Relaxed point defects in AlGaS2 (R3m)

Each is one defect in a periodic cell, named by the atoms that it adds and removes. Nearby atoms may have rearranged, and its site needn't be the most stable one. Unless it was free, the lattice is the bulk crystal's, which may come from another functional.

One Ga vacancy (Al12Ga11S24, charge -1), loosely relaxed in r2SCAN+rVV10:
47
Lattice="10.7227 0 0 1.7871 7.2225 7.8137 5.3613 -5.1589 7.8137" pbc="T T T"
Al 10.705 -0.004 1.587
Ga 3.647 -0.058 2.442
Ga 7.067 -0.058 2.447
S 10.725 -1.875 3.119
S 1.623 0.937 3.103
S 9.077 0.946 3.123
S 3.577 -2.073 3.641
S 7.149 -2.071 3.644
S 5.357 1.04 3.627
S 10.726 -4.109 6.715
S 5.359 -1.021 6.732
S 8.948 -1.032 6.746
S 5.38 5.151 6.732
S 8.93 5.156 6.733
S 12.498 -1.037 6.763
S 3.56 2.057 6.763
S 7.159 2.06 6.842
S 10.738 2.058 6.751
S 6.982 -4.227 7.28
S 14.473 -4.231 7.302
S 12.514 5.372 7.297
Al 10.714 -2.076 7.782
Al 7.143 -2.037 7.782
Al 14.305 -2.038 7.793
Al 5.339 1.012 7.808
Al 8.967 1.019 7.808
Al 12.507 1.027 7.8
Al 3.603 4.13 7.792
Al 10.7 4.126 7.791
Al 7.157 4.166 7.814
Ga 7.134 -1.975 10.249
Ga 10.711 -2.084 10.3
Ga 14.31 -1.972 10.257
Ga 5.345 1.02 10.317
Ga 8.956 1.017 10.318
Ga 12.505 1.035 10.317
Ga 7.155 4.147 10.328
Ga 10.643 4.094 10.256
Ga 14.381 4.099 10.253
S 8.93 -1.052 11.423
S 12.496 -1.045 11.405
S 7.152 2.056 11.383
S 10.727 2.074 11.433
S 14.284 2.077 11.423
S 16.084 -1.024 11.451
Al 10.75 2.053 15.597
Al 14.268 2.053 15.604

One Ga vacancy (Al12Ga11S24, charge -3), relaxed in r2SCAN+rVV10:
47
Lattice="10.7227 0 0 1.7871 7.2225 7.8137 5.3613 -5.1589 7.8137" pbc="T T T"
Ga 7.168 0.014 2.417
Ga 3.521 0.064 2.441
Al 10.838 0.374 2.486
S 10.763 -1.851 3.265
S 3.603 -2.035 3.52
S 5.376 1.057 3.512
S 7.18 -2.029 3.557
S 8.918 1.082 3.572
S 1.89 1.045 3.794
S 7.271 -4.148 6.52
S 12.446 -0.998 6.737
S 10.739 -4.121 6.848
S 14.303 -4.092 6.796
S 8.89 -1.014 6.836
S 3.659 1.985 6.792
S 7.162 2.024 6.827
S 10.742 2.08 6.759
S 5.421 5.152 6.805
S 8.954 5.162 6.763
S 12.562 5.191 6.843
S 5.364 -1.234 6.988
Al 8.827 -5.084 7.718
Al 12.595 -5.113 7.744
Al 10.625 -1.998 7.749
Al 12.521 1.043 7.747
Al 3.56 4.126 7.698
Al 10.819 4.174 7.702
Al 14.148 -2.103 7.76
Al 5.408 0.887 7.83
Al 8.992 0.967 7.766
Al 7.19 4.117 7.79
Al 6.199 -3.243 8.214
Ga 7.227 -2.112 10.224
Ga 10.721 4.187 10.182
Ga 14.358 4.153 10.177
Ga 10.745 -2.004 10.252
Ga 14.258 -2.018 10.259
Ga 5.389 1.041 10.303
Ga 8.988 1.089 10.266
Ga 12.535 1.072 10.257
Ga 7.191 4.147 10.276
S 8.973 -0.972 11.375
S 12.494 -0.96 11.411
S 16.079 -1.025 11.361
S 7.177 2.091 11.383
S 14.308 2.117 11.369
S 10.785 2.151 11.358

One Ga vacancy (Al12Ga11S24, charge -2, atomic moments summing to 0.4 μB), loosely relaxed in r2SCAN+rVV10:
47
Lattice="10.7227 0 0 1.7871 7.2225 7.8137 5.3613 -5.1589 7.8137" pbc="T T T"
Ga 3.599 0.027 2.419
Ga 7.157 -0.013 2.44
Al 10.84 0.254 2.585
S 10.758 -1.922 3.298
S 3.611 -2.044 3.528
S 5.391 1.051 3.547
S 8.946 1.114 3.504
S 7.188 -2.043 3.58
S 1.908 1.01 3.75
S 7.281 -4.208 6.531
S 12.419 -0.978 6.696
S 10.742 2.069 6.729
S 10.811 -4.122 6.806
S 3.646 2.003 6.779
S 7.176 2.044 6.798
S 5.436 5.147 6.777
S 8.983 5.189 6.757
S 5.322 -1.156 6.885
S 8.827 -1.062 6.947
S 12.558 5.204 6.871
S 14.473 -4.051 7.027
Al 10.646 -2.018 7.741
Al 12.515 1.055 7.748
Al 3.573 4.139 7.69
Al 10.819 4.153 7.701
Al 12.637 -5.115 7.781
Al 14.129 -1.978 7.777
Al 5.416 0.938 7.809
Al 8.988 0.984 7.76
Al 7.212 4.132 7.779
Al 6.176 -3.093 8.042
Ga 10.749 -2.04 10.235
Ga 10.694 4.135 10.189
Ga 14.386 4.131 10.17
Ga 7.042 -2.167 10.269
Ga 14.219 -1.921 10.281
Ga 5.398 1.058 10.296
Ga 8.969 1.097 10.25
Ga 12.519 1.068 10.267
Ga 7.201 4.144 10.275
S 8.871 -1.042 11.24
S 12.446 -0.955 11.446
S 16.049 -0.996 11.411
S 7.177 2.093 11.392
S 10.765 2.116 11.383
S 14.313 2.109 11.365
Al 10.687 2.122 15.511

One Al vacancy (Al11Ga12S24, charge -1), loosely relaxed in r2SCAN+rVV10:
47
Lattice="10.7227 0 0 1.7871 7.2225 7.8137 5.3613 -5.1589 7.8137" pbc="T T T"
Ga 3.646 -0.061 2.426
Ga 7.061 -0.065 2.433
Ga 10.716 -0.01 3.167
S 1.852 1.08 3.547
S 8.858 1.087 3.54
S 10.721 -2.164 3.555
S 3.579 -2.065 3.634
S 7.145 -2.063 3.644
S 5.354 1.028 3.607
S 10.725 -4.126 6.789
S 5.367 -1.023 6.801
S 8.949 -1.003 6.809
S 12.496 -1.003 6.812
S 3.589 2.04 6.821
S 10.719 2.057 6.816
S 5.378 5.144 6.819
S 8.935 5.152 6.815
S 7.096 -4.161 6.926
S 7.158 2.064 6.863
S 14.366 -4.159 6.979
S 12.522 5.25 7.023
Al 7.153 -2.137 7.742
Al 12.561 -5.115 7.758
Al 10.719 -2.075 7.795
Al 14.293 -2.119 7.754
Al 5.36 1.008 7.844
Al 12.51 1.048 7.831
Al 3.529 4.149 7.779
Al 7.158 4.154 7.846
Al 10.781 4.165 7.779
Al 8.952 1.034 7.856
Ga 7.143 -1.962 10.234
Ga 14.305 -1.939 10.241
Ga 10.717 -2.072 10.299
Ga 5.37 1.035 10.346
Ga 12.502 1.051 10.333
Ga 7.154 4.116 10.349
Ga 10.62 4.067 10.267
Ga 14.398 4.064 10.263
Ga 8.943 1.03 10.354
S 8.934 -1.045 11.427
S 12.497 -1.027 11.414
S 16.091 -1.031 11.44
S 7.153 2.059 11.45
S 10.721 2.062 11.462
S 14.3 2.053 11.45
Al 10.667 2.105 15.561

One Al vacancy (Al11Ga12S24, charge -3), relaxed in r2SCAN+rVV10:
47
Lattice="10.7227 0 0 1.7871 7.2225 7.8137 5.3613 -5.1589 7.8137" pbc="T T T"
Ga 10.707 0.023 2.091
Ga 3.531 0.045 2.509
Ga 7.19 0.055 2.513
S 3.572 -2.049 3.598
S 7.164 -2.043 3.597
S 5.354 1.041 3.613
S 10.734 -2.078 3.652
S 1.803 1.033 3.664
S 8.896 1.059 3.681
S 7.173 -4.129 6.774
S 14.261 -4.109 6.755
S 12.528 5.107 6.779
S 10.723 -4.147 6.866
S 5.372 -1.057 6.885
S 8.929 -1.017 6.865
S 12.508 -1.012 6.856
S 3.608 2.041 6.868
S 7.147 2.068 6.869
S 10.707 2.066 6.859
S 5.367 5.157 6.889
S 8.949 5.165 6.892
Al 8.844 -5.09 7.82
Al 12.607 -5.08 7.822
Al 7.156 -2.204 7.824
Al 14.287 -2.191 7.812
Al 10.722 -2.076 7.823
Al 12.507 1.046 7.836
Al 3.488 4.172 7.828
Al 10.832 4.19 7.827
Al 5.369 0.998 7.875
Al 8.942 1.033 7.865
Al 7.156 4.15 7.879
Ga 7.158 -2.136 10.332
Ga 10.718 -2.064 10.325
Ga 14.28 -2.127 10.321
Ga 12.506 1.044 10.327
Ga 14.255 4.145 10.334
Ga 10.784 4.158 10.332
Ga 5.368 1.016 10.356
Ga 8.935 1.037 10.353
Ga 7.156 4.137 10.36
S 16.079 -1.055 11.409
S 8.938 -1.028 11.425
S 12.498 -1.013 11.415
S 14.297 2.05 11.43
S 10.722 2.066 11.429
S 7.149 2.064 11.453

One Al vacancy (Al11Ga12S24, charge -2, atomic moments summing to 0.6 μB), loosely relaxed in r2SCAN+rVV10:
47
Lattice="10.7227 0 0 1.7871 7.2225 7.8137 5.3613 -5.1589 7.8137" pbc="T T T"
Ga 10.717 0.009 2.367
Ga 3.612 -0.003 2.479
Ga 7.113 0.001 2.48
S 10.727 -2.066 3.535
S 1.795 1.033 3.541
S 8.92 1.048 3.541
S 3.574 -2.06 3.625
S 7.156 -2.053 3.629
S 5.36 1.042 3.643
S 10.722 -4.124 6.797
S 5.368 -1.04 6.838
S 8.94 -1.015 6.832
S 12.495 -1.011 6.831
S 3.591 2.034 6.835
S 10.715 2.055 6.83
S 8.936 5.157 6.847
S 7.108 -4.164 6.936
S 14.336 -4.151 6.946
S 7.156 2.059 6.875
S 5.377 5.149 6.853
S 12.524 5.195 6.94
Al 8.891 -5.109 7.796
Al 12.552 -5.105 7.798
Al 7.157 -2.148 7.801
Al 10.717 -2.078 7.817
Al 14.284 -2.13 7.798
Al 12.506 1.043 7.839
Al 3.522 4.146 7.806
Al 10.79 4.163 7.806
Al 5.359 1 7.862
Al 8.953 1.026 7.865
Al 7.159 4.149 7.87
Ga 10.716 -2.071 10.329
Ga 7.159 -2.039 10.296
Ga 14.287 -2.025 10.291
Ga 12.505 1.048 10.344
Ga 10.702 4.108 10.3
Ga 14.325 4.1 10.299
Ga 5.366 1.024 10.358
Ga 8.94 1.034 10.364
Ga 7.156 4.131 10.363
S 8.94 -1.032 11.446
S 12.495 -1.02 11.43
S 16.084 -1.04 11.439
S 7.15 2.062 11.457
S 10.722 2.068 11.459
S 14.298 2.055 11.453

One S vacancy (Al12Ga12S23, charge +2), relaxed in r2SCAN+rVV10:
47
Lattice="10.7227 0 0 1.7871 7.2225 7.8137 5.3613 -5.1589 7.8137" pbc="T T T"
Al 7.15 0.009 0.019
Al 10.717 0.011 0.013
Ga 3.572 0.416 2.397
Ga 7.155 0.005 2.518
Ga 10.726 0.009 2.511
S 8.94 1.009 3.637
S 7.136 -2.066 3.655
S 10.746 -2.06 3.651
S 1.789 1.026 3.662
S 5.354 1.003 3.671
S 7.128 -4.105 6.799
S 10.743 -4.113 6.794
S 14.293 -4.115 6.827
S 5.351 -1.036 6.835
S 8.937 -1.038 6.842
S 12.514 -1.039 6.847
S 3.569 2.034 6.793
S 7.15 2.034 6.796
S 10.725 2.057 6.833
S 5.357 5.166 6.85
S 8.952 5.17 6.8
S 12.487 5.172 6.792
Al 3.538 4.106 7.717
Al 7.17 4.107 7.722
Al 5.356 1.028 7.836
Al 8.94 1.027 7.846
Al 10.722 4.119 7.834
Al 10.722 -2.062 7.853
Al 14.297 -2.062 7.877
Al 7.14 -2.048 7.855
Al 12.505 1.026 7.852
Ga 7.491 3.919 10.203
Ga 13.949 3.91 10.198
Ga 5.357 1.036 10.338
Ga 14.301 -2.074 10.367
Ga 7.126 -2.016 10.365
Ga 10.728 -2.04 10.365
Ga 8.961 1.015 10.359
Ga 12.491 1.006 10.368
Ga 10.726 4.104 10.361
S 8.931 -1.024 11.472
S 12.508 -1.039 11.476
S 16.074 -1.01 11.468
S 7.137 2.082 11.478
S 10.725 2.059 11.478
S 14.309 2.085 11.488
Al 10.721 2.111 15.543

One S vacancy (Al12Ga12S23, charge -2), loosely relaxed in r2SCAN+rVV10:
47
Lattice="10.7227 0 0 1.7871 7.2225 7.8137 5.3613 -5.1589 7.8137" pbc="T T T"
Ga 3.688 -0.162 2.427
Ga 10.772 -0.052 2.493
Ga 7.121 -0.034 2.516
S 7 -2.092 3.562
S 10.86 -2.099 3.576
S 1.853 0.943 3.556
S 5.371 1.015 3.614
S 8.956 0.977 3.589
S 10.813 -4.109 6.644
S 7.071 -4.102 6.679
S 14.293 -4.111 6.811
S 5.366 -1.01 6.846
S 8.931 -1.011 6.805
S 10.721 2.073 6.849
S 12.499 5.146 6.836
S 5.335 5.29 6.755
S 12.511 -1.019 6.864
S 3.59 2.115 6.872
S 7.133 2.126 6.886
S 8.914 5.141 6.888
Al 5.368 -5.149 7.804
Al 12.49 -5.14 7.825
Al 8.953 -4.933 7.787
Al 7.178 -2.122 7.826
Al 10.669 -2.147 7.826
Al 14.307 -2.052 7.857
Al 5.361 1.053 7.891
Al 8.917 1.05 7.86
Al 12.524 1.057 7.863
Al 10.721 4.141 7.888
Al 3.638 4.229 7.909
Al 7.021 4.242 7.925
Ga 7.178 -2.161 10.309
Ga 10.717 -2.143 10.306
Ga 14.305 -2.094 10.347
Ga 5.376 0.984 10.383
Ga 8.894 1.039 10.352
Ga 12.529 1.025 10.352
Ga 4 4.133 10.4
Ga 10.715 4.132 10.381
Ga 6.557 4.319 10.388
S 8.945 -1.07 11.388
S 12.514 -1.052 11.411
S 16.096 -1.1 11.44
S 10.714 2.047 11.429
S 14.298 1.997 11.441
S 7.128 2.064 11.419

One S vacancy (Al12Ga12S23, charge -1, atomic moments summing to 0.5 μB), relaxed in r2SCAN+rVV10:
47
Lattice="10.7227 0 0 1.7871 7.2225 7.8137 5.3613 -5.1589 7.8137" pbc="T T T"
Al 7.146 0.008 0.025
Al 10.719 0.004 0.009
Ga 3.671 -0.15 2.458
Ga 7.148 -0.017 2.524
Ga 10.763 -0.034 2.507
S 7.003 -2.079 3.568
S 10.855 -2.093 3.572
S 1.861 0.952 3.566
S 5.368 1.025 3.6
S 8.962 0.99 3.618
S 5.341 5.204 6.713
S 7.122 -4.121 6.766
S 10.758 -4.116 6.754
S 14.294 -4.116 6.804
S 5.358 -1.031 6.828
S 8.933 -1.023 6.821
S 12.523 -1.025 6.844
S 3.583 2.079 6.841
S 10.721 2.068 6.836
S 12.501 5.15 6.832
S 7.133 2.093 6.86
S 8.917 5.148 6.859
Al 8.946 -5.116 7.783
Al 7.152 -2.086 7.834
Al 10.713 -2.084 7.833
Al 14.305 -2.068 7.863
Al 5.357 1.033 7.874
Al 8.922 1.049 7.855
Al 12.516 1.052 7.857
Al 10.715 4.135 7.872
Al 3.618 4.172 7.858
Al 7.058 4.192 7.88
Ga 7.176 -2.122 10.329
Ga 10.716 -2.089 10.326
Ga 12.517 1.044 10.349
Ga 8.896 1.071 10.349
Ga 14.306 -2.091 10.358
Ga 5.365 0.997 10.37
Ga 10.71 4.137 10.369
Ga 14.646 4.158 10.361
Ga 6.66 4.311 10.367
S 16.099 -1.081 11.448
S 8.933 -1.031 11.411
S 12.513 -1.041 11.424
S 14.301 2.048 11.426
S 7.104 2.115 11.407
S 10.712 2.066 11.439

One interstitial Ga atom (Al12Ga13S24, charge +3), loosely relaxed in r2SCAN+rVV10:
49
Lattice="10.7227 0 0 1.7871 7.2225 7.8137 5.3613 -5.1589 7.8137" pbc="T T T"
Al 10.717 0.001 0.048
Al 3.576 0.006 0.078
Ga 3.584 -0.004 2.582
Ga 7.152 0.006 2.608
Ga 10.711 0.011 2.554
S 7.154 -2.075 3.645
S 3.571 -2.065 3.693
S 10.713 -2.042 3.689
S 1.781 1.02 3.683
S 5.361 1.025 3.711
S 8.942 1.072 3.657
S 5.388 -1.053 6.749
S 7.186 2.102 6.743
S 10.687 2.1 6.733
S 14.291 -4.189 6.754
S 10.725 -4.136 6.838
S 12.488 -1.048 6.759
S 3.579 2.093 6.76
S 5.37 5.166 6.846
S 12.509 5.156 6.827
S 7.154 -4.143 6.855
S 8.93 -1.029 6.871
S 8.938 5.162 7.023
Al 14.302 -2.092 7.672
Al 5.386 1.037 7.669
Al 12.485 1.047 7.665
Al 7.127 -2.071 7.83
Al 10.732 -2.058 7.824
Al 8.938 1.061 7.833
Al 3.573 4.124 7.819
Al 12.518 -5.016 7.934
Al 10.843 4.046 7.923
Al 7.036 4.05 7.93
Ga 5.481 1.099 10.149
Ga 12.389 1.107 10.144
Ga 14.298 -2.195 10.154
Ga 8.942 1.042 10.34
Ga 7.253 -2.158 10.353
Ga 10.62 -2.165 10.354
Ga 7.144 4.112 10.417
Ga 10.738 4.11 10.412
Ga 14.286 4.304 10.356
S 12.587 -0.977 11.318
S 15.997 -0.975 11.336
S 14.292 1.983 11.314
S 8.938 -1.033 11.463
S 7.135 2.026 11.464
S 10.741 2.028 11.471
Ga 14.288 0.015 12.542

One interstitial Ga atom (Al12Ga13S24, charge -1), relaxed in r2SCAN+rVV10:
49
Lattice="10.7227 0 0 1.7871 7.2225 7.8137 5.3613 -5.1589 7.8137" pbc="T T T"
Al 3.531 0.014 0.042
Al 7.179 0.037 0.051
Ga 3.528 -0.052 2.542
Ga 7.146 0.001 2.545
Ga 10.687 0.022 2.541
S 3.526 -2.13 3.596
S 7.092 -2.073 3.594
S 10.696 -2.057 3.588
S 5.324 0.977 3.64
S 1.765 0.975 3.686
S 8.911 0.993 3.711
S 5.327 -1.099 6.708
S 3.464 2.134 6.707
S 7.213 2.131 6.698
S 7.129 -4.097 6.85
S 14.279 -4.08 6.806
S 8.944 -1.036 6.845
S 12.432 -1.035 6.828
S 10.709 2.046 6.805
S 5.332 5.181 6.813
S 10.717 -4.149 6.864
S 8.944 5.18 6.871
S 12.447 5.203 6.879
Al 5.339 1.056 7.508
Al 3.532 4.146 7.805
Al 7.126 4.139 7.807
Al 16.044 -5.083 7.857
Al 10.693 -2.083 7.875
Al 7.12 -1.96 7.872
Al 14.245 -1.959 7.871
Al 8.893 1.017 7.907
Al 12.505 0.996 7.908
Al 10.696 4.056 7.872
Ga 6.608 0.535 9.622
Ga 14.759 0.53 9.61
Ga 7.146 -2.16 10.324
Ga 14.187 -2.164 10.324
Ga 7.109 4.081 10.295
Ga 14.246 4.078 10.295
Ga 10.668 -2.115 10.363
Ga 9.108 1.106 10.407
Ga 12.229 1.078 10.404
Ga 10.682 4.084 10.384
S 16.038 -0.944 11.247
S 14.18 2.014 11.342
S 12.424 -1.053 11.444
S 8.913 -1.042 11.434
S 7.158 2.025 11.355
S 10.678 2.168 11.722

One interstitial Ga atom (Al12Ga13S24, charge -3), loosely relaxed in r2SCAN+rVV10:
49
Lattice="10.7227 0 0 1.7871 7.2225 7.8137 5.3613 -5.1589 7.8137" pbc="T T T"
Al 7.218 -0.04 0.062
Ga 3.603 -0.042 2.543
Ga 10.72 -0.086 2.598
Ga 7.161 -0.014 2.556
S 1.838 1 3.641
S 5.373 1.077 3.57
S 3.618 -2.084 3.684
S 10.743 -2.141 3.722
S 7.024 -2.029 3.73
S 8.952 0.856 3.783
S 12.481 -1.09 6.56
S 3.624 2.128 6.721
S 10.635 2.096 6.746
S 7.225 -4.18 6.836
S 14.273 -4.155 6.758
S 5.386 -1.05 6.781
S 7.118 2.029 6.808
S 10.762 -4.173 6.899
S 8.918 -1.095 6.861
S 5.395 5.116 6.857
S 8.984 5.112 6.897
S 12.531 5.286 6.914
Al 12.505 0.997 7.516
Al 14.316 -2.06 7.823
Al 10.786 -2.036 7.785
Al 8.888 0.995 7.81
Al 7.044 -2.145 7.911
Al 5.278 0.968 7.853
Al 3.498 4.119 7.882
Al 7.171 4.068 7.857
Al 10.869 4.105 7.948
Al 5.391 7.161 7.869
Al 16.059 -4.879 7.995
Ga 13.608 -0.062 9.55
Ga 12.343 2.261 9.682
Ga 14.646 -2.487 10.207
Ga 7.211 -2.074 10.336
Ga 10.859 -1.999 10.279
Ga 5.411 0.981 10.291
Ga 8.936 1.027 10.298
Ga 14.338 4.155 10.338
Ga 7.136 4.063 10.358
Ga 10.61 4.291 10.399
S 14.226 2.004 11.295
S 12.683 -1.151 11.372
S 16.147 -1.092 11.434
S 9.049 -1.019 11.421
S 10.689 2.124 11.358
S 7.157 2.015 11.483

One interstitial Al atom (Al13Ga12S24, charge +3), loosely relaxed in r2SCAN+rVV10:
49
Lattice="10.7227 0 0 1.7871 7.2225 7.8137 5.3613 -5.1589 7.8137" pbc="T T T"
Al 10.723 0.002 0.045
Al 3.572 0.007 0.065
Ga 10.713 0.01 2.549
Ga 3.583 -0.005 2.57
Ga 7.15 -0.003 2.586
S 7.154 -2.069 3.642
S 3.576 -2.065 3.68
S 10.716 -2.049 3.674
S 1.781 1.019 3.677
S 5.364 1.023 3.695
S 8.937 1.056 3.658
S 14.296 -4.173 6.771
S 7.153 -4.142 6.841
S 10.723 -4.135 6.83
S 5.38 -1.048 6.768
S 12.496 -1.046 6.771
S 3.577 2.084 6.772
S 7.177 2.089 6.763
S 10.695 2.086 6.759
S 5.371 5.165 6.835
S 12.509 5.156 6.825
S 8.932 -1.028 6.852
S 8.939 5.161 6.942
Al 14.301 -2.083 7.705
Al 5.377 1.035 7.701
Al 12.495 1.039 7.698
Al 7.135 -2.072 7.818
Al 10.729 -2.057 7.812
Al 8.935 1.048 7.839
Al 3.576 4.123 7.81
Al 12.515 -5.033 7.913
Al 7.049 4.061 7.911
Al 10.829 4.058 7.907
Ga 14.293 -2.192 10.19
Ga 5.473 1.104 10.184
Ga 12.391 1.107 10.181
Ga 7.27 -2.167 10.335
Ga 10.605 -2.171 10.334
Ga 8.938 1.039 10.341
Ga 14.293 4.314 10.333
Ga 7.155 4.122 10.398
Ga 10.729 4.122 10.396
S 12.576 -0.979 11.38
S 16.007 -0.979 11.388
S 14.29 1.991 11.378
S 8.939 -1.033 11.465
S 7.141 2.041 11.463
S 10.728 2.044 11.468
Al 14.292 0.009 12.471

One interstitial Al atom (Al13Ga12S24, charge -1), loosely relaxed in r2SCAN+rVV10:
49
Lattice="10.7227 0 0 1.7871 7.2225 7.8137 5.3613 -5.1589 7.8137" pbc="T T T"
Al 7.149 0.025 0.035
Al 3.594 0.018 0.09
Al 10.703 0.108 0.146
Ga 7.18 0.085 2.52
Ga 10.777 -0.228 2.632
Ga 3.631 0.045 2.576
S 7.128 -1.962 3.642
S 1.818 1.033 3.643
S 9.015 1.009 3.595
S 5.409 1.134 3.635
S 3.589 -2.03 3.66
S 10.739 -2.196 3.815
S 5.388 -0.974 6.734
S 12.38 -0.966 6.708
S 14.268 -4.156 6.768
S 8.877 -1.013 6.844
S 3.542 2.161 6.832
S 7.166 -4.142 6.888
S 10.713 -4.109 6.856
S 7.118 2.056 6.856
S 10.742 2.06 6.934
S 8.932 5.147 6.904
S 5.377 5.17 6.909
S 12.492 5.219 6.867
Al 14.232 -1.962 7.62
Al 10.674 -2.013 7.823
Al 7.052 -2.073 7.878
Al 5.223 1.016 7.886
Al 8.906 1.049 7.874
Al 7.146 4.083 7.9
Al 10.751 4.134 7.9
Al 3.536 4.19 7.886
Al 12.646 0.984 7.967
Ga 15.345 -2.931 9.649
Al 14.101 -0.668 9.856
Ga 7.218 -2.042 10.327
Ga 10.713 -1.972 10.33
Ga 5.407 1.194 10.328
Ga 8.87 1.06 10.392
Ga 12.292 1.297 10.415
Ga 7.162 4.142 10.395
Ga 10.702 4.194 10.407
Ga 14.295 4.156 10.388
S 15.977 -1.017 11.291
S 12.446 -0.853 11.419
S 8.932 -0.995 11.52
S 14.276 2.107 11.475
S 7.145 2.11 11.562
S 10.536 2.189 11.59

One interstitial Al atom (Al13Ga12S24, charge -3), relaxed in r2SCAN+rVV10:
49
Lattice="10.7227 0 0 1.7871 7.2225 7.8137 5.3613 -5.1589 7.8137" pbc="T T T"
Al 10.674 0.15 0.164
Ga 7.172 0.054 2.522
Ga 10.755 -0.156 2.612
Ga 3.606 -0.039 2.559
S 1.836 1.011 3.633
S 8.988 0.995 3.629
S 5.371 1.099 3.554
S 3.594 -2.092 3.685
S 7.032 -1.962 3.711
S 10.729 -2.161 3.771
S 12.419 -1.088 6.536
S 5.397 -1.055 6.724
S 3.577 2.124 6.715
S 14.271 -4.147 6.783
S 8.902 -1.076 6.841
S 7.101 2.017 6.818
S 10.678 2.048 6.811
S 7.178 -4.175 6.9
S 10.719 -4.161 6.91
S 5.365 5.113 6.863
S 8.971 5.1 6.902
S 12.505 5.243 6.875
Al 14.215 -1.909 7.738
Al 12.595 0.896 7.693
Al 10.745 -2.023 7.82
Al 5.199 0.944 7.829
Al 8.889 1.009 7.811
Al 7.148 4.06 7.846
Al 8.976 7.187 7.848
Al 7.049 -2.112 7.907
Al 3.478 4.099 7.885
Al 5.367 7.146 7.895
Al 10.863 4.061 7.954
Ga 12.342 2.201 9.736
Ga 15.208 -2.739 9.783
Al 13.744 -0.234 9.853
Ga 5.488 1.077 10.24
Ga 7.233 -2.042 10.339
Ga 10.843 -1.933 10.321
Ga 8.94 1.042 10.313
Ga 14.296 4.142 10.336
Ga 7.142 4.11 10.355
Ga 10.606 4.293 10.406
S 16.057 -1.043 11.314
S 14.257 1.952 11.282
S 10.667 2.159 11.385
S 8.994 -0.991 11.46
S 12.502 -1.023 11.516
S 7.179 2.064 11.498

One interstitial Al atom (Al13Ga12S24, charge +2, atomic moments summing to 0.4 μB), loosely relaxed in r2SCAN+rVV10:
49
Lattice="10.7227 0 0 1.7871 7.2225 7.8137 5.3613 -5.1589 7.8137" pbc="T T T"
Al 3.582 0.011 0.05
Al 7.117 0.019 0.136
Al 10.754 0.019 0.124
Ga 3.57 0.039 2.555
Ga 7.14 -0.003 2.62
Ga 10.73 -0.003 2.607
S 3.554 -2.039 3.646
S 7.136 -2.093 3.672
S 10.737 -2.083 3.679
S 5.35 1.039 3.684
S 8.944 1.049 3.673
S 1.782 1.064 3.668
S 5.368 -1.094 6.728
S 3.523 2.098 6.72
S 7.206 2.094 6.725
S 7.142 -4.146 6.837
S 10.743 -4.139 6.84
S 8.949 -1.038 6.825
S 12.508 -1.028 6.817
S 10.728 2.087 6.843
S 5.369 5.173 6.813
S 12.463 5.198 6.833
S 14.294 -4.171 6.868
S 8.973 5.187 6.864
Al 5.361 1.039 7.524
Al 7.153 -2.064 7.818
Al 14.299 -2.017 7.824
Al 8.934 1.031 7.82
Al 12.52 1.037 7.824
Al 3.608 4.114 7.815
Al 7.108 4.104 7.832
Al 10.73 -2.069 7.856
Al 10.726 4.106 7.933
Ga 5.36 1.049 9.98
Ga 7.212 -2.084 10.327
Ga 14.231 -2.091 10.339
Ga 8.987 0.981 10.328
Ga 12.471 0.981 10.335
Ga 7.123 4.206 10.346
Ga 14.297 4.197 10.331
Ga 10.733 -2.086 10.362
Ga 10.732 4.115 10.412
S 16.086 -0.917 11.342
S 7.061 2.012 11.355
S 14.394 2.019 11.356
S 8.944 -1.037 11.46
S 12.508 -1.036 11.472
S 10.727 2.037 11.472
Al 16.095 1.019 12.862

One interstitial Al atom (Al13Ga12S24, charge -2, atomic moments summing to 0.3 μB), relaxed in r2SCAN+rVV10:
49
Lattice="10.7227 0 0 1.7871 7.2225 7.8137 5.3613 -5.1589 7.8137" pbc="T T T"
Al 10.662 0.109 0.142
Ga 7.157 0.05 2.524
Ga 10.746 -0.145 2.609
Ga 3.593 -0.03 2.557
S 1.816 1.021 3.635
S 8.971 0.996 3.641
S 5.357 1.089 3.57
S 3.601 -2.084 3.689
S 7.047 -1.968 3.704
S 10.733 -2.16 3.751
S 12.426 -1.099 6.55
S 5.398 -1.027 6.725
S 3.6 2.096 6.729
S 14.254 -4.13 6.792
S 8.908 -1.078 6.837
S 7.153 2.049 6.794
S 10.698 2.034 6.803
S 7.146 -4.166 6.889
S 10.7 -4.165 6.894
S 5.347 5.114 6.858
S 8.971 5.113 6.871
S 12.496 5.217 6.862
Al 14.239 -1.921 7.731
Al 12.587 0.9 7.688
Al 10.742 -2.037 7.823
Al 5.314 1.003 7.778
Al 8.917 1.003 7.812
Al 7.153 4.097 7.838
Al 8.953 7.19 7.844
Al 7.065 -2.1 7.892
Al 3.478 4.09 7.884
Al 10.828 4.067 7.931
Al 5.343 7.155 7.887
Ga 15.198 -2.717 9.826
Ga 12.358 2.2 9.757
Al 13.667 -0.272 9.916
Ga 5.482 1.061 10.229
Ga 7.241 -2.039 10.343
Ga 10.832 -1.953 10.337
Ga 8.952 1.041 10.313
Ga 14.32 4.149 10.346
Ga 7.148 4.127 10.352
Ga 10.612 4.281 10.398
S 16.067 -1.031 11.334
S 14.277 1.935 11.292
S 10.676 2.152 11.395
S 8.991 -0.991 11.458
S 7.17 2.063 11.464
S 12.47 -1.059 11.582
